Relaxed surfaces of Ba8TeW7N24 (P1)

Miller indices refer to the conventional cell with roughly a = 9.5 Å, b = 9.7 Å, c = 9.7 Å, alpha = 72.7°, beta = 114.9°, gamma = 73.0°. A slab's termination, or an adsorbate's site, needn't be the most stable one. Unless it was free, the lattice is the bulk crystal's, which may come from another functional.

A (100) slab (16 Ba, 48 N, 2 Te and 14 W atoms), relaxed in r2SCAN with the first 36 atoms held:
80
Lattice="9.6312 0 0 -2.8874 9.2411 0 0 0 30.8989" pbc="T T F"
Ba -0.169 1.631 12.79
N 1.134 4.317 12.812
Ba 3.26 6.166 12.754
N 4.501 8.994 12.796
N 4.566 0.428 12.92
N 7.945 5.015 12.963
W 6.415 3.86 13.22
W 0.21 8.446 13.212
W 6.216 0.457 13.916
W -0.026 5.05 13.934
N 6.85 2.261 14.181
Ba 3.159 2.673 14.242
N 0.651 6.846 14.187
Ba 6.604 7.336 14.221
N 2.017 0.103 14.29
N 5.369 4.758 14.337
N 3.928 7.251 15.189
N 3.341 8.432 15.34
N -0.055 3.828 15.375
N 0.391 2.557 15.524
N 4.558 1.62 16.575
N -1.711 6.286 16.571
Ba 6.765 3.699 16.666
Ba 0.484 8.308 16.677
N 6.417 8.77 16.745
N 3.057 4.124 16.768
Te 3.703 6.002 16.922
W 0.349 1.343 16.973
W 3.531 2.519 17.709
W 6.869 7.17 17.693
N 1.995 1.368 17.967
N 5.38 5.948 18.027
Ba 6.664 0.183 18.097
N 8.815 2.084 18.075
Ba 0.416 4.84 18.084
N 2.44 6.836 18.063
N 2.456 7.905 8.245
Te -0.265 2.065 8.868
Ba 5.783 4.544 8.901
N 2.72 4.785 9.016
N 3.985 2.127 9.112
N 7.411 6.892 9.113
Ba 0.103 8.761 9.134
N 8.778 0.296 9.487
W 2.877 6.679 9.459
N 7.9 3.069 9.578
W 2.873 3.183 10.004
W 6.281 7.828 10.111
N 4.666 6.827 10.236
Ba 6.173 0.861 10.302
N 1.161 2.351 10.296
Ba -0.33 5.267 10.54
N 1.69 7.08 10.778
N 3.932 3.572 11.58
N -2.319 8.177 11.709
N 5.268 3.54 11.761
N -0.986 8.087 11.794
N 4.648 2.865 19.177
N -1.64 7.486 19.179
N -0.301 7.455 19.296
N 5.953 2.73 19.484
N 5.34 8.722 20.221
Ba 0.639 1.137 20.319
Ba 3.743 5.639 20.531
N 2.339 8.84 20.67
N -0.818 3.908 20.762
W 0.725 7.857 20.838
W 7.002 3.188 20.997
N 1.989 3.381 21.524
W 4.089 9.023 21.504
N 1.082 6.117 21.557
N 5.928 4.352 21.782
N -0.379 8.822 21.835
W 0.579 4.377 21.914
Ba 6.853 6.974 21.85
N 7.011 1.643 22.102
Ba 4.165 1.846 22.099
N 4.486 7.729 22.66
N 0.27 4.256 23.923
N 0.048 4.148 25.025

A (-111) slab (16 Ba, 48 N, 2 Te and 14 W atoms), relaxed in r2SCAN with the first 28 atoms held:
80
Lattice="10.3013 0 0 0.0428 11.44 0 0 0 27.3189" pbc="T T F"
Ba 2.507 4.49 11.94
Ba 2.62 10.174 11.892
Ba 7.767 4.376 11.983
Ba 7.772 10.074 11.984
N 0.09 0.483 12.735
N 5.268 2.601 12.738
N 0.17 6.251 12.716
N 5.335 8.322 12.74
N 4.371 3.212 13.503
N 9.899 5.473 13.658
N 4.702 9.088 13.661
N 9.853 11.208 13.715
Ba 7.461 1.535 14.42
Ba 2.228 1.574 14.415
Ba 7.481 7.219 14.401
Ba 2.289 7.371 14.404
N 7.147 4.415 14.727
N 1.974 4.386 14.878
N 1.937 10.122 14.874
N 7.062 10.173 14.861
Te 5.285 4.351 15.079
W 0.223 4.501 15.145
W 5.319 10.091 15.14
W 0.196 10.218 15.187
N 9.961 8.366 15.335
N 4.763 0.516 15.375
N 9.954 2.669 15.383
N 4.785 6.251 15.408
N 0.208 3.574 7.975
N 5.14 5.431 8.074
N 4.938 11.334 8.186
Ba 2.523 1.246 8.525
Ba 7.467 1.253 8.523
Ba 2.708 7.342 8.582
Ba 7.39 7.402 8.664
N 2.097 9.992 9.018
N 7.772 4.346 9.155
W 9.737 4.353 9.318
Te 0.206 9.934 9.261
N 7.265 10.081 9.27
W 5.827 4.471 9.369
W 5.47 10.246 9.491
N 5.111 2.702 9.556
N 0.026 6.203 9.559
N 4.947 8.329 9.616
N 10.081 0.441 9.651
N 10.247 3.344 10.886
N 5.531 5.528 10.943
N 0.151 9.036 11.105
N 5.319 11.231 11.148
W 9.796 1.472 11.223
W 4.776 1.643 11.171
W 9.918 7.193 11.183
W 4.817 7.311 11.231
N 3.011 1.597 11.308
N 8.147 7.255 11.329
N 8.035 1.535 11.444
N 3.059 7.099 11.389
N 10.265 5.546 16.737
N 5.145 3.425 16.841
N 5.138 9.148 16.804
N 10.241 11.259 16.785
W 4.431 1.575 16.949
W 9.99 1.707 17.033
W 4.456 7.306 16.993
W 9.99 7.423 16.994
N 2.597 1.699 17.063
N 2.626 7.454 17.084
N 8.314 7.497 17.485
N 8.332 1.827 17.572
Ba 2.646 4.639 17.777
Ba 7.328 4.806 17.79
Ba 2.66 10.351 17.779
Ba 7.323 10.553 17.846
N 5.01 0.573 18.296
N 5.006 6.267 18.326
N 0.451 2.433 18.791
N 0.407 8.184 18.754
N 0.826 2.993 19.706
N 0.758 8.747 19.678

A (11-1) slab (16 Ba, 48 N, 2 Te and 14 W atoms), relaxed in r2SCAN with the first 32 atoms held:
80
Lattice="10.3013 0 0 0.1624 11.5163 0 0 0 27.1058" pbc="T T F"
N 3.145 1.594 11.81
W 10.005 1.886 11.78
Ba 2.576 4.446 11.799
Ba 7.644 4.451 11.839
N 8.389 7.391 11.768
W 4.916 7.6 11.785
Ba 7.806 10.223 11.763
N 8.253 1.625 11.879
W 4.896 1.852 11.898
N 3.163 7.355 11.909
W 10.135 7.645 11.887
Ba 2.614 10.219 11.916
N 5.497 0.356 12.884
N 5.069 3.471 12.922
N 0.382 6.117 12.884
N 10.286 9.277 12.9
N 9.787 5.345 13.486
N 0.282 1.998 13.644
N 5.492 7.823 13.62
N 5.027 10.943 13.64
Ba 7.935 1.093 14.645
Te 0.399 3.757 14.608
N 7.39 3.957 14.645
W 5.644 9.454 14.628
Ba 2.782 1.185 14.745
N 2.261 4.108 14.675
Ba 2.881 6.852 14.666
N 2.261 9.719 14.661
N 7.387 9.731 14.712
W 5.639 3.689 14.757
Ba 7.923 6.894 14.781
W 0.521 9.405 14.753
N 0.611 9.513 7.702
N 5.843 3.744 7.805
N 10.214 2.353 7.99
N 5.119 7.875 8.009
Ba 1.568 0.468 8.31
Ba 7.084 6.28 8.345
Ba 2.185 7.153 8.31
N 0.286 5.287 8.355
Ba 7.674 1.762 8.487
Te 5.859 9.417 8.803
N 2.694 3.462 8.928
W 0.744 3.676 8.947
N 7.913 9.075 8.931
W 4.682 3.591 9.149
W 9.833 9.407 9.115
N 5.489 2.094 10.07
N 0.441 8.042 10.122
N 10.074 10.95 10.129
N 4.922 5.062 10.242
N 0.314 0.337 10.827
N 10.324 3.469 10.807
N 5.545 6.065 10.837
N 5.233 9.191 10.78
N 4.998 5.251 15.638
N 10.128 10.917 15.715
N 0.222 7.813 15.758
N 5.238 2.198 15.939
N 5.608 6.198 16.296
N 0.367 0.32 16.361
N 10.157 3.257 16.462
N 5.1 9.17 16.487
W 0.644 1.797 17.415
W 5.821 7.649 17.409
N 2.656 1.847 17.609
W 9.856 7.58 17.606
N 7.887 7.671 17.641
W 4.542 2.032 17.707
Ba 2.863 9.629 17.96
Ba 2.924 5.203 18.144
Ba 8.503 4.275 18.216
N 0.168 5.984 18.199
Ba 8.848 10.742 18.232
N 0.319 8.946 18.531
N 4.948 3.465 18.611
N 5.36 0.523 18.744
N 4.558 7.469 18.657
N 9.858 1.748 18.812
N 5.983 11.138 19.286
